Relaxed structures from a DFT study of an O vacancy near the interface of amorphous Al2O3 on amorphous InGa3Zn2O8

They can include metastable forms and reference structures, such as a clean host or a free molecule. Learned potentials proposed many of the starting structures, and made any amorphous part.

A periodic cell (Al52Ga30In10O157Zn20, charge +2), relaxed in r2SCAN:
269
Lattice="11 0 0 0 11 0 0 0 25.3497" pbc="T T T"
Ga 8.366 3.816 0.168
O 7.835 9.377 0.247
O 0.285 9.873 0.255
In 2.55 3.906 0.426
Zn 7.538 0.349 0.727
Zn 3.613 0.684 0.707
O 5.634 7.182 0.788
Ga 9.579 9.081 0.884
Ga 5.569 5.232 1.01
Ga 3.449 7.326 1.038
O 5.819 3.223 1.239
O 8.938 5.354 1.172
O 3.704 5.456 1.212
In 10.969 6.165 1.243
O 1.517 7.699 1.209
O 9.076 2.692 1.492
Zn 0.029 2.835 1.624
O 0.44 0.951 1.702
O 3.025 2.312 1.717
O 3.322 10.093 1.751
Zn 1.468 9.674 1.856
O 8.988 10.524 2.13
O 6.332 0.462 2.276
O 9.838 7.779 2.288
O 0.759 4.449 2.355
Ga 6.082 2.206 2.705
Zn 8.268 6.432 2.671
O 5.994 5.521 2.895
O 3.915 7.798 2.856
Ga 10.342 0.352 3.048
Zn 8.857 3.699 3.043
O 7.254 7.974 3.206
Ga 5.604 7.299 3.437
Ga 2.852 2.044 3.496
Ga 3.837 9.871 3.48
In 7.275 9.999 3.453
O 0.394 9.812 3.558
O 0.916 6.726 3.885
Ga 10.673 8.078 3.919
O 4.671 2.642 3.955
O 7.368 2.674 3.971
Zn 4.689 4.682 3.98
Ga 1.195 4.839 4.104
O 8.955 5.232 4.107
O 2.888 0.375 4.168
O 10.054 1.766 4.208
Zn 2.731 7.162 4.391
O 5.402 9.761 4.43
O 1.744 2.951 4.624
O 3.037 5.238 4.777
O 8.541 10.677 4.975
Ga 8.338 1.526 5.11
O 2.909 8.94 5.094
Zn 1.558 10.395 5.095
O 5.16 7.263 5.305
O 10.006 8.035 5.6
Ga 5.47 2.603 5.664
Zn 10.864 2.753 5.746
O 5.926 4.423 5.769
O 0.443 4.682 5.848
In 8.018 4.684 5.841
Ga 4.561 8.91 6.022
O 6.646 1.271 6.085
O 8.899 2.777 6.427
Zn 10.611 6.332 6.534
In 2.398 3.941 6.564
O 0.463 10.326 6.629
Zn 4.979 6.021 6.668
In 9.082 9.575 6.69
O 4.072 2.579 6.865
O 4.489 10.482 7.055
O 7.019 9.23 7.247
O 8.903 5.833 7.257
O 1.271 7.032 7.348
Ga 6.276 10.903 7.278
O 0.98 2.463 7.452
Ga 0.796 8.74 7.635
Zn 1.38 0.554 7.809
O 3.618 5.14 7.841
O 4.15 8.096 7.922
O 8.853 0.222 8.11
In 8.093 2.195 8.41
O 5.953 6.159 8.447
O 10.086 8.729 8.385
Ga 4.398 1.808 8.499
O 6.942 3.877 8.594
Zn 2.715 6.801 8.649
O 6.11 1.139 8.693
Ga 5.222 4.516 8.779
O 1.896 9.546 8.831
Ga 3.748 9.826 8.763
O 3.058 0.713 8.936
Zn 7.969 5.567 8.872
In 6.189 8.145 8.925
Ga 0.304 2.794 9.181
O 9.586 3.227 9.512
O 0.205 0.916 9.691
Ga 9.546 0.002 9.841
O 4.438 3.185 9.768
O 1.583 3.979 9.824
O 5.342 9.787 9.813
O 7.844 7.339 9.881
Ga 9.593 7.95 9.941
Zn 1.783 0.053 10.4
Zn 6.281 0.333 10.595
O 8.16 1.043 10.581
O 2.121 6.899 10.554
O 10.013 6.391 10.712
Ga 2.984 3.339 10.885
O 9.833 9.533 10.971
In 0.706 5.41 11.194
O 2.93 9.811 11.234
O 2.398 1.736 11.547
In 9.149 2.639 11.634
Zn 8.105 6.327 11.766
Ga 2.221 8.26 11.823
O 10.987 3.545 12.05
O 5.249 1.053 12.066
O 8.128 4.438 12.103
O 3.578 4.659 12.074
O 6.11 7.014 12.216
Zn 3.652 0.116 12.495
Ga 4.53 6.217 12.585
O 10.266 1.048 12.787
Ga 1.045 1.485 12.829
Ga 9.913 9.134 12.833
O 8.504 7.918 12.931
O 0.658 8.304 12.949
O 3.437 7.616 13.073
O 0.742 5.599 13.314
Ga 6.172 1.827 13.415
O 1.972 0.003 13.51
Ga 6.756 8.32 13.485
O 8.011 2.085 13.601
O 5.96 3.647 13.633
Zn 4.025 3.895 13.798
Al 0.126 4.032 13.811
Al 7.805 4.062 13.8
O 6.543 10.11 13.77
O 1.362 2.763 14.067
Al 0.785 7.053 14.24
O 9.753 10.026 14.432
O 4.466 5.791 14.525
Ga 9.393 0.926 14.553
O 9.511 3.985 14.553
O 7.557 5.639 14.705
Al 3.76 7.548 14.927
O 5.484 1.397 15.146
O 5.861 7.686 15.073
O 3.422 9.328 15.163
Al 2.061 10.475 15.169
O 2.167 6.697 15.272
O 10.412 7.274 15.289
Al 6.443 10.872 15.339
O 3.305 3.551 15.547
Al 5.963 5.842 15.525
Al 8.84 6.494 15.688
O 8.054 0.376 15.904
O 10.519 1.875 15.868
Al 1.353 2.428 15.851
O 0.711 4.238 15.886
Al 2.312 5.048 15.924
Al 10.031 8.992 15.929
O 2.33 0.971 16.054
O 8.372 8.219 16.078
O 0.739 9.648 16.052
Al 4.808 2.758 16.199
Al 9.824 3.567 16.372
O 5.837 4.206 16.421
O 5.782 9.801 16.547
Al 6.716 8.248 16.719
Al 4.128 9.346 16.816
O 8.115 2.885 16.935
O 9.042 5.187 16.893
O 4.066 7.582 16.929
O 6.765 6.403 17.13
Al 7.361 4.457 17.339
Al 8.032 1.221 17.473
O 2.597 5.262 17.621
O 4.368 2.006 17.686
O 2.956 10.204 17.679
O 1.583 2.567 17.775
Al 1.205 9.621 17.802
Al 2.753 1.041 17.938
Al 2.925 6.933 18.139
O 10.296 9.119 18.127
O 10.363 3.459 18.212
O 1.487 7.937 18.215
O 6.601 0.633 18.325
Al 1.249 4.304 18.431
O 9.43 0.812 18.485
O 6.962 8.555 18.454
O 0.98 0.226 18.593
Al 10.974 1.801 18.58
O 0.2 5.715 18.608
Al 7.34 6.845 18.922
Al 9.535 5.053 18.969
Al 10.837 7.431 18.964
O 7.59 4.791 19.063
O 9.083 6.864 19.079
Al 5.216 1.576 19.221
Al 6.471 10.076 19.382
Al 9.544 10.244 19.356
O 4.816 9.346 19.623
O 3.48 0.948 19.679
O 3.556 6.779 19.754
O 6.05 2.917 20.141
O 1.997 4.227 20.096
O 6.051 6.447 20.077
O 8.048 10.088 20.236
O 0.562 1.904 20.275
Al 1.086 0.151 20.492
Al 6.231 4.707 20.53
O 5.791 0.459 20.62
Al 5 7.832 20.633
O 2.204 9.741 20.589
O 9.873 4.689 20.684
O 0.275 7.495 20.68
Al 3.889 10.476 20.676
Al 3.041 5.499 20.837
O 10.535 10.329 20.781
Al 1.417 3.018 21.277
O 4.467 4.611 21.411
Al 6.652 1.81 21.488
Al 0.136 5.821 21.549
Al 1.819 8.147 21.533
O 6.334 8.583 21.614
O 1.894 6.257 21.931
O 3.685 8.18 21.88
Al 7.696 9.565 21.899
O 8.332 2.335 21.962
O 7.27 4.882 22.034
Al 8.947 4.197 22.139
O 1.112 0.394 22.292
O 2.792 2.432 22.274
O 0.542 4.007 22.398
O 4.026 10.914 22.493
Al 10.718 10.162 22.595
Al 4.226 3.391 22.676
O 9.186 9.046 22.727
O 9.865 6.017 22.778
O 7.195 0.094 22.861
O 5.706 2.444 22.857
O 0.912 8.814 23.039
Al 2.594 0.801 23.054
Al 8.536 1.352 23.452
Al 6.653 5.76 23.458
O 5.083 6.39 23.481
Al 9.321 7.458 23.547
Al 4.285 7.907 23.49
Al 5.473 10.801 23.555
O 10.037 0.469 23.875
O 9.353 3.725 23.913
Al 0.114 3.964 24.063
O 7.657 7.103 24.067
O 5.449 9.137 24.166
O 4.12 3.485 24.442
O 2.199 0.516 24.711
O 2.969 7.998 24.664
Al 5.768 2.609 24.78
O 6.699 4.561 24.827
Al 1.14 8.359 24.778
O 5.207 0.862 24.948
O 7.583 1.931 24.853
O 0.63 2.581 25.04
O 0.978 5.156 25.023
O 10.34 7.676 24.991
Al 6.639 8.184 25.078
Al 0.477 0.728 25.186

A periodic cell (Al52Ga30In10O157Zn20), relaxed in r2SCAN:
269
Lattice="11 0 0 0 11 0 0 0 25.3497" pbc="T T T"
Ga 8.362 3.876 0.212
O 7.829 9.364 0.226
O 0.278 9.867 0.238
In 2.531 3.905 0.435
Zn 7.512 0.331 0.712
Zn 3.602 0.668 0.707
O 5.582 7.192 0.731
Ga 9.568 9.064 0.886
Ga 5.555 5.253 1.03
Ga 3.455 7.335 1.056
O 5.8 3.215 1.242
O 8.912 5.42 1.193
O 3.688 5.455 1.2
O 1.506 7.694 1.205
In 10.949 6.168 1.254
O 9.048 2.765 1.536
Zn 10.995 2.842 1.642
O 0.414 0.956 1.667
O 3.012 2.297 1.706
O 3.336 10.048 1.72
Zn 1.474 9.677 1.832
O 8.974 10.521 2.098
O 6.282 0.406 2.241
O 0.767 4.456 2.348
O 9.832 7.78 2.297
Ga 6.047 2.157 2.687
Zn 8.254 6.347 2.816
O 5.993 5.566 2.88
O 3.916 7.773 2.882
Ga 10.326 0.35 3.022
Zn 8.829 3.639 3.193
O 7.267 7.952 3.238
In 7.274 9.987 3.443
Ga 2.864 2.048 3.497
O 0.41 9.834 3.522
Ga 3.84 9.816 3.467
Ga 5.604 7.328 3.558
O 7.332 2.554 3.949
O 0.924 6.736 3.905
Ga 10.698 8.107 3.9
O 4.667 2.622 3.951
Zn 4.743 4.677 4
O 2.919 0.356 4.11
O 10.05 1.796 4.118
Ga 1.225 4.834 4.1
O 8.85 5.16 4.285
O 5.413 9.645 4.399
Zn 2.747 7.146 4.476
O 1.728 2.933 4.61
O 3.047 5.211 4.754
O 8.574 10.674 4.928
Ga 8.364 1.513 5.113
O 2.921 8.951 5.1
Zn 1.579 10.414 5.061
O 5.098 7.192 5.39
O 10.039 8.124 5.579
Ga 5.502 2.604 5.667
Zn 10.933 2.739 5.707
O 5.953 4.411 5.663
O 0.496 4.716 5.854
O 6.681 1.279 6.13
Ga 4.568 8.882 6.08
In 8.036 4.686 6.196
O 9.055 2.704 6.381
Zn 10.685 6.403 6.473
In 2.421 4.023 6.616
O 0.499 10.503 6.59
Zn 5.088 5.833 6.747
In 9.011 9.566 6.671
O 4.074 2.651 6.848
O 4.495 10.53 7.001
O 6.964 9.246 7.174
O 1.278 7.244 7.253
O 9.053 6.049 7.361
Ga 6.258 10.949 7.37
O 1.047 2.495 7.452
Ga 0.773 8.927 7.59
Zn 1.647 0.645 7.707
O 3.484 5.325 7.905
O 4.157 8.177 7.968
O 8.77 0.186 8.106
O 7.359 4.003 8.184
In 8.142 2.169 8.371
O 6.011 6.106 8.425
O 10.099 8.914 8.432
Ga 4.495 2.115 8.559
Zn 2.612 6.997 8.63
O 6.128 1.267 8.729
O 1.964 9.734 8.721
Ga 3.842 9.942 8.75
In 6.25 8.092 8.86
O 3.218 0.865 8.965
Zn 8.768 5.12 9.036
Ga 0.36 2.744 9.186
O 9.651 3.262 9.522
Ga 4.715 5.306 9.457
O 0.188 0.913 9.705
O 5.467 9.847 9.709
O 4.47 3.435 9.833
O 1.584 3.954 9.85
Ga 9.58 10.918 9.797
Ga 9.567 7.935 9.891
O 7.797 7.639 10.109
Zn 1.822 0.075 10.329
O 9.961 6.19 10.276
O 1.871 7.029 10.515
Zn 6.336 0.353 10.592
O 8.228 1.022 10.571
Ga 2.972 3.312 10.94
O 9.922 9.484 10.989
In 0.649 5.393 11.179
O 2.943 9.791 11.2
O 2.38 1.683 11.525
In 9.158 2.611 11.664
Ga 4.398 6.314 11.711
Zn 7.869 6.352 11.677
Ga 2.14 8.3 11.859
O 5.27 1.067 12.055
O 10.971 3.544 12.072
O 8.153 4.474 12.086
O 3.31 4.646 12.166
O 6.056 6.927 12.325
Zn 3.651 0.129 12.446
O 10.257 1.034 12.818
Ga 1.036 1.47 12.822
Ga 9.852 9.124 12.848
O 3.457 7.463 12.905
O 8.51 7.841 12.975
O 0.625 8.35 13.01
O 0.583 5.672 13.28
Ga 6.157 1.881 13.406
Ga 6.732 8.24 13.496
O 1.969 10.982 13.476
O 8.004 2.122 13.592
O 5.963 3.695 13.655
O 6.556 10.038 13.748
Al 0.148 4.064 13.843
Zn 4.08 4.104 13.788
Al 7.811 4.109 13.79
O 1.351 2.758 14.032
Al 0.697 7.075 14.276
O 9.706 10.024 14.449
Ga 9.425 0.941 14.578
O 9.515 4.013 14.572
Al 3.747 7.496 14.741
O 7.492 5.615 14.767
O 4.2 5.707 14.998
O 5.511 1.365 15.113
O 5.761 7.612 15.052
O 3.396 9.279 15.079
Al 2.033 10.452 15.131
O 2.106 6.822 15.247
Al 6.473 10.84 15.29
O 10.345 7.285 15.351
O 3.299 3.429 15.532
Al 5.875 5.793 15.603
Al 8.774 6.499 15.712
Al 1.505 2.51 15.808
O 0.838 4.304 15.83
Al 2.54 5.147 15.846
O 8.059 0.38 15.897
O 10.549 1.904 15.878
O 2.322 0.943 16.026
Al 9.966 8.997 15.953
O 0.706 9.649 16.032
O 8.276 8.22 16.08
Al 4.812 2.699 16.169
Al 9.834 3.565 16.362
O 5.842 4.13 16.466
O 5.762 9.804 16.498
Al 6.604 8.213 16.725
Al 4.102 9.339 16.723
O 9.03 5.185 16.914
O 8.141 2.873 16.954
O 4.137 7.64 17.049
O 6.729 6.375 17.158
Al 7.361 4.427 17.351
Al 8.034 1.209 17.468
O 2.64 5.309 17.594
O 2.959 10.194 17.634
O 4.385 1.946 17.664
O 1.625 2.574 17.752
Al 1.206 9.623 17.761
Al 2.762 1.022 17.902
O 10.265 9.123 18.097
O 10.403 3.477 18.178
Al 2.946 6.975 18.153
O 1.482 7.958 18.226
O 6.612 0.615 18.327
Al 1.274 4.341 18.34
O 9.442 0.818 18.473
Al 0.005 1.808 18.517
O 6.926 8.546 18.452
O 0.987 0.219 18.568
O 0.202 5.734 18.581
Al 9.543 5.062 18.939
Al 7.327 6.843 18.919
Al 10.834 7.44 18.943
O 7.588 4.786 19.073
O 9.075 6.872 19.071
Al 5.218 1.559 19.212
Al 9.538 10.25 19.34
Al 6.463 10.065 19.377
O 3.477 0.937 19.668
O 4.815 9.352 19.664
O 3.535 6.799 19.788
O 6.044 2.917 20.129
O 1.972 4.244 20.061
O 6.04 6.444 20.081
O 0.559 1.901 20.237
O 8.045 10.078 20.227
Al 1.079 0.155 20.467
Al 6.228 4.706 20.521
O 5.801 0.469 20.624
Al 4.993 7.831 20.65
O 2.193 9.743 20.587
O 9.864 4.697 20.663
O 0.271 7.498 20.665
Al 3.872 10.476 20.678
Al 3.022 5.491 20.827
O 10.531 10.325 20.764
Al 1.393 3.031 21.239
O 4.45 4.599 21.394
Al 6.648 1.825 21.483
Al 0.122 5.828 21.522
Al 1.817 8.145 21.524
O 6.342 8.568 21.625
O 1.877 6.246 21.93
O 3.672 8.197 21.896
Al 7.691 9.567 21.894
O 8.33 2.343 21.972
O 7.263 4.877 22.033
Al 8.953 4.215 22.14
O 1.1 0.399 22.273
O 2.768 2.448 22.253
O 0.5 3.989 22.383
O 4.013 10.935 22.485
Al 10.716 10.163 22.581
Al 4.21 3.392 22.67
O 9.183 9.049 22.718
O 9.849 6.028 22.75
O 7.19 0.092 22.862
O 5.7 2.455 22.853
Al 2.577 0.82 23.041
O 0.905 8.812 23.03
O 5.07 6.383 23.431
Al 8.521 1.353 23.46
Al 6.64 5.754 23.455
Al 9.308 7.46 23.539
Al 4.272 7.899 23.499
Al 5.46 10.808 23.544
O 10.03 0.472 23.861
O 9.331 3.766 23.934
Al 0.099 3.966 24.061
O 7.644 7.1 24.054
O 5.437 9.143 24.152
O 4.1 3.48 24.433
O 2.188 0.526 24.697
O 2.955 7.989 24.665
Al 5.76 2.618 24.788
O 6.683 4.571 24.839
Al 1.131 8.349 24.773
O 5.192 0.868 24.934
O 7.577 1.925 24.863
O 0.611 2.586 25.035
O 0.959 5.16 25.017
O 10.33 7.671 24.98
Al 6.626 8.185 25.064
Al 0.464 0.732 25.176

A periodic cell (Al52Ga30In10O157Zn20), relaxed in r2SCAN:
269
Lattice="11 0 0 0 11 0 0 0 25.3497" pbc="T T T"
Ga 8.351 3.847 0.2
O 7.82 9.351 0.233
O 0.284 9.86 0.257
In 2.531 3.877 0.426
Zn 7.472 0.313 0.699
Zn 3.62 0.626 0.702
O 5.589 7.16 0.737
Ga 9.562 9.066 0.888
Ga 5.548 5.23 1.04
Ga 3.45 7.306 1.062
O 5.791 3.202 1.23
O 3.682 5.429 1.196
O 8.907 5.395 1.177
In 10.94 6.157 1.24
O 1.502 7.677 1.221
O 9.017 2.741 1.546
Zn 10.96 2.831 1.619
O 0.392 0.951 1.696
O 3.01 2.26 1.687
O 3.322 10.022 1.732
Zn 1.459 9.65 1.861
O 8.951 10.514 2.106
O 6.253 0.383 2.244
O 0.74 4.435 2.313
O 9.809 7.77 2.286
Ga 6.013 2.138 2.67
Zn 8.228 6.345 2.758
O 5.974 5.532 2.904
O 3.91 7.743 2.885
Ga 10.292 0.343 3.043
Zn 8.776 3.624 3.184
O 7.245 7.924 3.236
In 7.247 9.956 3.434
Ga 2.831 2.001 3.472
O 0.369 9.812 3.541
Ga 3.836 9.768 3.476
Ga 5.589 7.297 3.597
O 4.629 2.602 3.92
O 0.864 6.704 3.909
Ga 10.65 8.079 3.905
O 7.276 2.545 3.956
Zn 4.709 4.652 4.011
O 2.925 0.316 4.116
Ga 1.181 4.786 4.063
O 9.963 1.776 4.165
O 8.791 5.163 4.251
Zn 2.705 7.094 4.433
O 5.4 9.569 4.417
O 1.675 2.873 4.571
O 2.987 5.165 4.659
O 8.539 10.647 4.928
Ga 8.272 1.482 5.13
O 2.893 8.886 5.104
Zn 1.581 10.38 5.057
O 5.085 7.111 5.415
Ga 5.428 2.519 5.633
O 9.938 8.026 5.57
Zn 10.806 2.703 5.703
O 5.899 4.327 5.765
O 0.381 4.632 5.777
O 6.602 1.19 6.1
In 7.941 4.709 6.114
Ga 4.518 8.786 6.114
O 8.855 2.736 6.433
Zn 10.647 6.327 6.436
In 2.311 3.882 6.551
O 0.484 10.394 6.57
In 9.002 9.527 6.652
O 3.97 2.471 6.758
Zn 4.866 5.767 6.804
O 4.461 10.443 7.031
O 6.97 9.166 7.205
O 1.181 7.137 7.319
Ga 6.23 10.848 7.35
O 0.896 2.351 7.371
O 9.038 5.854 7.391
Ga 0.801 8.845 7.589
Zn 1.597 0.549 7.719
O 3.299 5.189 7.719
O 4.115 8.105 7.974
O 8.751 0.163 8.053
In 8.054 2.095 8.396
O 5.848 6.103 8.431
O 10.119 8.964 8.442
Ga 4.416 1.953 8.457
O 7.228 3.95 8.559
Zn 2.655 6.772 8.61
O 6.09 1.174 8.703
O 1.926 9.663 8.757
Ga 3.804 9.837 8.793
In 6.252 8.024 8.918
O 3.147 0.77 8.975
Ga 0.269 2.628 9.126
Zn 8.939 5.043 9.105
O 9.568 3.167 9.535
Ga 5.806 4.652 9.536
O 0.135 0.833 9.703
O 4.435 3.3 9.691
O 1.49 3.838 9.679
O 5.447 9.772 9.74
Ga 9.563 10.805 9.726
Ga 9.745 7.925 9.882
O 7.951 7.65 10.015
O 10.077 6.176 10.373
Zn 1.739 10.93 10.374
O 1.943 7.036 10.47
Zn 6.272 0.286 10.645
O 8.2 0.9 10.564
Ga 2.914 3.202 10.745
O 10.048 9.472 11.014
In 0.889 5.331 11.167
O 2.974 9.738 11.249
O 2.268 1.617 11.464
In 9.098 2.454 11.688
Zn 8.371 6.652 11.723
Ga 6.266 5.13 11.787
O 2.774 4.537 11.939
Ga 2.371 8.143 11.905
O 5.167 1.164 11.994
O 10.895 3.449 12.029
O 8.171 4.703 12.129
O 6.336 6.91 12.297
Zn 3.583 0.164 12.428
Ga 1.006 1.534 12.838
Ga 10.068 9.188 12.904
O 10.183 1.054 13.001
O 3.502 7.352 13.116
O 8.676 7.979 13.079
O 0.757 8.315 13.051
O 5.568 4.124 13.23
Zn 3.884 5.386 13.154
Ga 5.86 2.274 13.253
O 0.511 5.651 13.291
O 7.707 2.47 13.372
O 1.901 0.03 13.496
Ga 6.814 8.26 13.487
O 6.586 10.06 13.624
Al 0.14 4.018 13.718
Al 8.075 4.181 13.837
O 1.286 2.775 14.122
Al 0.728 7.035 14.31
O 9.634 3.901 14.618
O 9.887 9.976 14.58
Ga 9.679 0.816 14.816
O 7.596 5.605 14.775
Al 3.734 7.544 14.921
O 5.495 1.538 14.954
O 5.872 7.626 15.044
O 4.232 5.745 15.089
O 3.436 9.356 15.086
Al 2.054 10.481 15.139
Al 6.481 10.98 15.098
O 2.096 6.765 15.33
O 10.404 7.239 15.433
Al 5.938 5.801 15.572
O 3.236 3.449 15.657
O 8.064 0.498 15.783
Al 8.803 6.532 15.822
Al 1.608 2.539 15.891
Al 2.613 5.114 15.92
O 2.39 0.941 16.056
O 10.657 1.848 16.064
Al 4.772 2.764 16.131
O 0.851 4.27 16.146
O 8.361 8.262 16.118
Al 10.099 8.933 16.079
O 0.825 9.622 16.107
Al 9.978 3.577 16.448
O 5.934 4.118 16.357
O 5.838 9.907 16.362
Al 6.67 8.294 16.658
Al 4.188 9.46 16.702
O 9.083 5.163 16.932
O 8.221 2.866 16.974
O 4.138 7.73 16.974
O 6.805 6.394 17.113
Al 7.414 4.396 17.335
Al 8.065 1.202 17.446
O 4.472 1.952 17.64
O 2.732 5.345 17.661
O 3.066 10.227 17.71
O 1.684 2.533 17.843
Al 1.332 9.632 17.821
Al 2.836 1.054 17.938
O 10.299 9.093 18.091
Al 3.014 7.016 18.159
O 6.657 0.6 18.312
O 10.428 3.46 18.265
Al 1.286 4.354 18.266
O 1.54 7.967 18.284
O 6.905 8.574 18.4
O 9.463 0.767 18.451
Al 0.043 1.783 18.522
O 1.016 0.192 18.612
O 0.216 5.745 18.584
Al 7.339 6.868 18.881
Al 9.564 5.066 18.958
Al 10.868 7.437 18.959
O 7.596 4.794 19.053
O 9.085 6.886 19.056
Al 5.282 1.571 19.201
Al 9.563 10.218 19.341
Al 6.495 10.078 19.381
O 3.558 0.965 19.677
O 4.86 9.362 19.704
O 3.593 6.828 19.798
O 1.968 4.258 20.045
O 6.084 2.934 20.118
O 6.081 6.47 20.074
O 8.07 10.011 20.226
O 0.557 1.877 20.267
Al 1.071 0.144 20.499
Al 6.257 4.725 20.506
O 5.879 0.484 20.621
O 2.216 9.754 20.595
O 9.865 4.718 20.679
O 0.279 7.503 20.684
Al 5.019 7.836 20.685
Al 3.89 10.489 20.682
Al 3.038 5.492 20.791
O 10.535 10.302 20.781
Al 1.401 3.043 21.215
O 4.468 4.601 21.37
Al 6.674 1.856 21.477
Al 0.145 5.823 21.532
Al 1.836 8.143 21.537
O 6.353 8.552 21.687
O 1.906 6.246 21.914
O 3.682 8.209 21.916
Al 7.71 9.549 21.908
O 8.35 2.337 21.983
O 7.277 4.877 22.032
O 2.771 2.443 22.238
Al 8.968 4.218 22.15
O 1.107 0.372 22.301
O 0.513 3.988 22.38
O 4.036 10.948 22.482
Al 4.214 3.392 22.648
Al 10.724 10.142 22.602
O 9.198 9.031 22.736
O 5.71 2.461 22.843
O 9.877 6.017 22.773
O 7.215 0.065 22.887
Al 2.587 0.821 23.044
O 0.919 8.797 23.046
O 5.074 6.372 23.431
Al 8.53 1.333 23.465
Al 6.643 5.742 23.456
Al 4.273 7.887 23.515
Al 5.479 10.786 23.541
Al 9.315 7.443 23.552
O 10.035 0.455 23.88
O 9.341 3.757 23.939
Al 0.108 3.96 24.056
O 7.651 7.08 24.067
O 5.426 9.132 24.182
O 4.095 3.463 24.416
O 2.197 0.52 24.703
O 2.955 7.966 24.68
Al 5.758 2.615 24.77
O 6.677 4.55 24.832
Al 1.136 8.338 24.787
O 5.212 0.854 24.932
O 7.58 1.921 24.86
O 0.608 2.572 25.037
O 0.969 5.151 25.011
O 10.333 7.668 24.991
Al 6.624 8.164 25.071
Al 0.472 0.719 25.189
